Relaxed surfaces of Hf2V3Co (R-3m)

Miller indices refer to the conventional cell with roughly a = 5.1 Å, c = 12.5 Å. A slab's termination, or an adsorbate's site, needn't be the most stable one. Unless it was free, the lattice is the bulk crystal's, which may come from another functional.

A (02-21) slab with CO added as an adsorbate (1 C, 8 Co, 16 Hf, 1 O and 24 V atoms), relaxed in r2SCAN with the first 27 atoms held:
50
Lattice="8.7445 0 0 2.9695 9.7493 0 0 0 23.6886" pbc="T T F"
Co 3.08 9.73 6.714
Hf 7.326 8.47 7.129
Hf 5.784 3.505 7.152
V 4.47 7.992 7.449
V 2.225 0.64 7.45
V 6.662 0.634 7.462
V 2.952 3.194 7.473
V 3.662 5.435 7.472
V 7.937 5.567 7.509
Hf 8.74 2.643 7.636
Hf 10.238 7.559 7.632
Co 4.368 1.338 8.414
Co 5.795 6.219 8.397
Hf 8.736 0.006 9.278
Hf 10.178 4.887 9.263
V 7.298 4.408 9.441
V 8.058 6.893 9.447
V 2.176 2.033 9.493
V 6.56 2.015 9.457
V 3.604 6.861 9.499
V 8.776 9.298 9.456
Hf 4.38 3.996 9.809
Hf 5.867 8.861 9.776
Co 8.744 2.649 10.594
Co 10.23 7.553 10.594
Hf 4.362 1.34 11.412
Hf 5.849 6.205 11.38
V 2.167 3.318 11.736
V 6.608 3.318 11.664
V 2.932 5.77 11.735
V 8.067 8.192 11.661
V 1.451 0.903 11.758
V 3.684 8.193 11.753
Hf 7.274 0.446 11.925
Hf 8.778 5.318 11.88
Co 4.414 4.001 12.799
Co 5.876 8.846 12.787
Hf 8.733 2.701 13.577
Hf 10.195 7.51 13.567
V 5.751 2.272 13.7
V 7.97 9.531 13.701
V 2.119 4.686 13.758
V 6.69 4.816 13.843
V 7.321 6.9 13.844
V 3.551 9.564 13.77
Hf 4.418 6.643 14.018
Hf 2.917 1.773 14.054
C 8.902 5.28 14.175
Co 7.16 0.461 14.438
O 8 5.558 15.189

A (02-21) slab with CO added as an adsorbate (1 C, 8 Co, 16 Hf, 1 O and 24 V atoms), relaxed in r2SCAN with the first 27 atoms held:
50
Lattice="8.7445 0 0 2.9695 9.7493 0 0 0 23.6886" pbc="T T F"
Co 3.08 9.73 6.714
Hf 7.326 8.47 7.129
Hf 5.784 3.505 7.152
V 4.47 7.992 7.449
V 2.225 0.64 7.45
V 6.662 0.634 7.462
V 2.952 3.194 7.473
V 3.662 5.435 7.472
V 7.937 5.567 7.509
Hf 8.74 2.643 7.636
Hf 10.238 7.559 7.632
Co 4.368 1.338 8.414
Co 5.795 6.219 8.397
Hf 8.736 0.006 9.278
Hf 10.178 4.887 9.263
V 7.298 4.408 9.441
V 8.058 6.893 9.447
V 2.176 2.033 9.493
V 6.56 2.015 9.457
V 3.604 6.861 9.499
V 8.776 9.298 9.456
Hf 4.38 3.996 9.809
Hf 5.867 8.861 9.776
Co 8.744 2.649 10.594
Co 10.23 7.553 10.594
Hf 4.362 1.34 11.412
Hf 5.849 6.205 11.38
V 2.176 3.33 11.741
V 6.571 3.335 11.683
V 3.662 8.174 11.725
V 8.043 8.156 11.722
V 1.465 0.898 11.772
Hf 8.77 5.308 11.8
V 2.928 5.749 11.804
Hf 7.277 0.458 11.92
Co 4.35 3.982 12.811
Co 5.884 8.828 12.793
Hf 8.705 2.746 13.584
Hf 10.233 7.566 13.595
V 5.745 2.194 13.743
V 6.612 4.743 13.726
V 7.958 9.546 13.718
V 3.609 9.582 13.748
V 1.971 4.729 13.841
V 7.451 6.801 13.869
Hf 4.476 6.71 14.021
Hf 2.907 1.839 14.059
C 8.634 4.954 14.178
Co 7.164 0.486 14.427
O 9.255 6.088 14.819

A (02-21) slab (8 Co, 16 Hf and 24 V atoms), relaxed in r2SCAN with the first 27 atoms held:
48
Lattice="8.7445 0 0 2.9695 9.7493 0 0 0 23.6886" pbc="T T F"
Co 3.08 9.73 6.714
Hf 7.326 8.47 7.129
Hf 5.784 3.505 7.152
V 4.47 7.992 7.449
V 2.225 0.64 7.45
V 6.662 0.634 7.462
V 2.952 3.194 7.473
V 3.662 5.435 7.472
V 7.937 5.567 7.509
Hf 8.74 2.643 7.636
Hf 10.238 7.559 7.632
Co 4.368 1.338 8.414
Co 5.795 6.219 8.397
Hf 8.736 0.006 9.278
Hf 10.178 4.887 9.263
V 7.298 4.408 9.441
V 8.058 6.893 9.447
V 2.176 2.033 9.493
V 6.56 2.015 9.457
V 3.604 6.861 9.499
V 8.776 9.298 9.456
Hf 4.38 3.996 9.809
Hf 5.867 8.861 9.776
Co 8.744 2.649 10.594
Co 10.23 7.553 10.594
Hf 4.362 1.34 11.412
Hf 5.849 6.205 11.38
V 1.454 0.904 11.734
V 2.169 3.31 11.74
V 6.624 3.339 11.69
V 2.93 5.793 11.744
V 3.671 8.188 11.734
V 8.055 8.168 11.697
Hf 7.269 0.445 11.91
Hf 8.795 5.315 11.925
Co 4.431 3.983 12.791
Co 5.86 8.864 12.776
Hf 8.736 2.645 13.558
Hf 10.234 7.559 13.551
V 5.765 2.204 13.74
V 2.291 4.635 13.681
V 6.565 4.761 13.715
V 7.277 7.009 13.715
V 3.568 9.569 13.729
V 7.999 9.561 13.736
Hf 4.445 6.693 14.037
Hf 2.905 1.736 14.059
Co 7.156 0.489 14.475

A (11-23) slab with CO added as an adsorbate (1 C, 8 Co, 16 Hf, 1 O and 24 V atoms), relaxed in r2SCAN with the first 27 atoms held:
50
Lattice="5.0604 0 0 0.0709 16.89 0 0 0 23.6664" pbc="T T F"
V 3.799 2.031 6.557
Hf 3.81 6.334 7.083
Hf 1.313 14.992 7.144
V 2.45 12.407 7.341
V 0.327 3.777 7.399
V 3.985 16.664 7.443
V 1.262 7.977 7.47
Hf 3.882 9.562 7.548
Co 2.819 3.727 7.603
Co 0.228 12.381 7.614
Hf 1.352 1.146 7.745
V 1.321 5.655 8.42
V 3.852 14.287 8.426
Hf 1.336 10.369 9.123
V 2.591 7.64 9.342
V 3.848 11.897 9.312
Hf 3.922 1.884 9.378
Co 0.034 7.642 9.389
V 0.157 16.121 9.548
V 1.359 3.408 9.648
Co 2.651 16.134 9.583
Hf 3.896 4.941 9.783
Hf 1.377 13.443 9.785
V 3.836 9.61 10.443
V 1.367 1.109 10.724
Hf 1.306 5.778 11.383
Hf 3.896 14.166 11.382
V 3.8 7.3 11.551
V 0.071 11.488 11.616
Co 2.617 11.474 11.587
Co 0.096 3.058 11.758
V 2.582 3.079 11.817
Hf 1.254 8.83 11.784
V 1.422 15.707 11.852
Hf 3.871 0.369 12.059
V 3.921 5.095 12.664
V 1.421 13.282 12.733
Hf 3.793 9.622 13.385
Co 2.413 7.174 13.472
Co 5.035 15.236 13.539
Hf 1.348 1.156 13.605
V 4.063 2.919 13.806
V 2.792 15.206 13.816
V 1.239 10.889 13.857
V 4.845 6.808 14.01
Hf 3.944 12.646 14.02
Hf 1.54 4.465 14.178
V 1.305 8.971 14.599
C 4.308 4.673 14.659
O 5.064 5.51 15.453

A (11-23) slab with CO added as an adsorbate (1 C, 8 Co, 16 Hf, 1 O and 24 V atoms), relaxed in r2SCAN with the first 27 atoms held:
50
Lattice="5.0604 0 0 0.0709 16.89 0 0 0 23.6664" pbc="T T F"
V 3.799 2.031 6.557
Hf 3.81 6.334 7.083
Hf 1.313 14.992 7.144
V 2.45 12.407 7.341
V 0.327 3.777 7.399
V 3.985 16.664 7.443
V 1.262 7.977 7.47
Hf 3.882 9.562 7.548
Co 2.819 3.727 7.603
Co 0.228 12.381 7.614
Hf 1.352 1.146 7.745
V 1.321 5.655 8.42
V 3.852 14.287 8.426
Hf 1.336 10.369 9.123
V 2.591 7.64 9.342
V 3.848 11.897 9.312
Hf 3.922 1.884 9.378
Co 0.034 7.642 9.389
V 0.157 16.121 9.548
V 1.359 3.408 9.648
Co 2.651 16.134 9.583
Hf 3.896 4.941 9.783
Hf 1.377 13.443 9.785
V 3.836 9.61 10.443
V 1.367 1.109 10.724
Hf 1.306 5.778 11.383
Hf 3.896 14.166 11.382
V 3.849 7.301 11.531
Co 2.606 11.493 11.591
V 5.09 11.487 11.615
Co 0.091 3.057 11.813
V 2.628 3.079 11.795
Hf 1.273 8.845 11.758
V 1.443 15.723 11.79
Hf 3.876 0.356 11.99
V 3.878 5.058 12.799
V 1.412 13.375 12.766
Co 2.547 6.932 13.43
Hf 3.78 9.512 13.429
Co 0.086 15.183 13.537
Hf 1.337 1.063 13.739
V 1.275 10.976 13.668
V 3.853 2.6 13.806
V 0.162 7.043 13.838
V 2.997 15.441 13.877
Hf 3.93 12.577 14.011
Hf 1.428 4.278 14.069
C 3.578 0.695 14.279
V 1.171 8.664 14.602
O 2.778 16.877 15.132

A (11-23) slab with CO added as an adsorbate (1 C, 8 Co, 16 Hf, 1 O and 24 V atoms), relaxed in r2SCAN with the first 27 atoms held:
50
Lattice="5.0604 0 0 0.0709 16.89 0 0 0 23.6664" pbc="T T F"
V 3.799 2.031 6.557
Hf 3.81 6.334 7.083
Hf 1.313 14.992 7.144
V 2.45 12.407 7.341
V 0.327 3.777 7.399
V 3.985 16.664 7.443
V 1.262 7.977 7.47
Hf 3.882 9.562 7.548
Co 2.819 3.727 7.603
Co 0.228 12.381 7.614
Hf 1.352 1.146 7.745
V 1.321 5.655 8.42
V 3.852 14.287 8.426
Hf 1.336 10.369 9.123
V 2.591 7.64 9.342
V 3.848 11.897 9.312
Hf 3.922 1.884 9.378
Co 0.034 7.642 9.389
V 0.157 16.121 9.548
V 1.359 3.408 9.648
Co 2.651 16.134 9.583
Hf 3.896 4.941 9.783
Hf 1.377 13.443 9.785
V 3.836 9.61 10.443
V 1.367 1.109 10.724
Hf 1.306 5.778 11.383
Hf 3.896 14.166 11.382
V 3.843 7.304 11.497
Co 2.617 11.478 11.594
V 5.107 11.48 11.615
Co 0.085 3.049 11.833
V 2.575 3.075 11.834
Hf 1.278 8.826 11.784
V 1.451 15.727 11.833
Hf 3.863 0.359 11.95
V 3.895 4.972 12.737
V 1.426 13.331 12.761
Hf 3.848 9.541 13.426
Co 2.397 6.963 13.533
Co 0.114 15.155 13.556
V 4.841 6.922 13.745
V 1.293 10.936 13.696
Hf 1.321 1.07 13.778
V 3.767 2.578 13.876
V 3.053 15.495 13.881
Hf 3.959 12.574 14.015
Hf 1.466 4.453 14.099
C 3.449 0.586 14.332
V 1.393 8.61 14.605
O 4.59 1.143 14.972

A (11-23) slab (8 Co, 16 Hf and 24 V atoms), relaxed in r2SCAN with the first 27 atoms held:
48
Lattice="5.0604 0 0 0.0709 16.89 0 0 0 23.6664" pbc="T T F"
V 3.799 2.031 6.557
Hf 3.81 6.334 7.083
Hf 1.313 14.992 7.144
V 2.45 12.407 7.341
V 0.327 3.777 7.399
V 3.985 16.664 7.443
V 1.262 7.977 7.47
Hf 3.882 9.562 7.548
Co 2.819 3.727 7.603
Co 0.228 12.381 7.614
Hf 1.352 1.146 7.745
V 1.321 5.655 8.42
V 3.852 14.287 8.426
Hf 1.336 10.369 9.123
V 2.591 7.64 9.342
V 3.848 11.897 9.312
Hf 3.922 1.884 9.378
Co 0.034 7.642 9.389
V 0.157 16.121 9.548
V 1.359 3.408 9.648
Co 2.651 16.134 9.583
Hf 3.896 4.941 9.783
Hf 1.377 13.443 9.785
V 3.836 9.61 10.443
V 1.367 1.109 10.724
Hf 1.306 5.778 11.383
Hf 3.896 14.166 11.382
V 3.844 7.311 11.518
V 0.059 11.488 11.618
Co 2.623 11.476 11.584
Co 0.109 3.077 11.777
V 2.612 3.08 11.826
Hf 1.279 8.834 11.788
V 1.425 15.715 11.855
Hf 3.868 0.35 12.045
V 3.88 5.064 12.746
V 1.42 13.326 12.744
Hf 3.849 9.571 13.422
Co 5.039 15.225 13.547
Hf 1.322 1.159 13.621
Co 2.382 6.99 13.564
V 3.941 2.744 13.702
V 1.288 10.946 13.721
V 4.877 6.943 13.766
V 2.824 15.2 13.825
Hf 3.958 12.614 14.024
Hf 1.391 4.384 14.085
V 1.4 8.685 14.61
